Relaxed structures: MnFeNi6

One point defect at a time was put into MnFeNi6: Ni vacancy (next to 4 Mn and 8 Ni); Ni vacancy (next to 4 Fe and 8 Ni); Ni vacancy (next to 2 Fe, 2 Mn and 8 Ni). The perfect cell has 32 atoms. Its lattice was held, and the atoms relaxed.

A neutral Ni vacancy (next to 4 Mn and 8 Ni) in MnFeNi6 (P4/mmm), 32-atom cell, spin-polarized, relaxed in PBEsol:
{"group": "I4/mmm", "cell": {"a": 7.0, "c": 14.014}, "sites": [["Fe", "8f", 0.25, 0.25, 0.25], ["Mn", "8h", 0.2417, 0.2417, 0.5], ["Ni", "2a", 0, 0, 0], ["Ni", "4c", 0, 0.5, 0], ["Ni", "4d", 0, 0.5, 0.25], ["Ni", "4e", 0, 0, 0.2497], ["Ni", "16n", 0, 0.2493, 0.3719], ["Ni", "16n", 0, 0.2502, 0.1258]]}

A neutral Ni vacancy (next to 4 Fe and 8 Ni) in MnFeNi6 (P4/mmm), 32-atom cell, spin-polarized, relaxed in PBEsol:
{"group": "I4/mmm", "cell": {"a": 7.0, "c": 14.014}, "sites": [["Fe", "8h", 0.2454, 0.2454, 0.5], ["Mn", "8f", 0.25, 0.25, 0.25], ["Ni", "2a", 0, 0, 0], ["Ni", "4c", 0, 0.5, 0], ["Ni", "4d", 0, 0.5, 0.25], ["Ni", "4e", 0, 0, 0.2506], ["Ni", "16n", 0, 0.2475, 0.3777], ["Ni", "16n", 0, 0.2504, 0.1226]]}

A neutral Ni vacancy (next to 2 Fe, 2 Mn and 8 Ni) in MnFeNi6 (P4/mmm), 32-atom cell, spin-polarized, relaxed in PBEsol:
{"group": "Imm2", "cell": {"a": 7.0, "b": 7.0, "c": 14.014}, "sites": [["Fe", "4c", 0.2439, 0, 0.4966], ["Fe", "4c", 0.2499, 0.5, 0.5007], ["Mn", "4c", 0.2412, 0, 0.2539], ["Mn", "4c", 0.2485, 0, 0.7494], ["Ni", "2a", 0, 0, 0.1244], ["Ni", "2a", 0, 0, 0.6221], ["Ni", "2a", 0, 0, 0.8769], ["Ni", "2b", 0, 0.5, 0.1206], ["Ni", "2b", 0, 0.5, 0.377], ["Ni", "2b", 0, 0.5, 0.6248], ["Ni", "2b", 0, 0.5, 0.8768], ["Ni", "4d", 0, 0.2494, 0.4993], ["Ni", "4d", 0, 0.2501, 0.9997], ["Ni", "4d", 0, 0.2519, 0.7504], ["Ni", "4d", 0, 0.2539, 0.25], ["Ni", "8e", 0.2485, 0.251, 0.3769], ["Ni", "8e", 0.2497, 0.25, 0.6231]]}
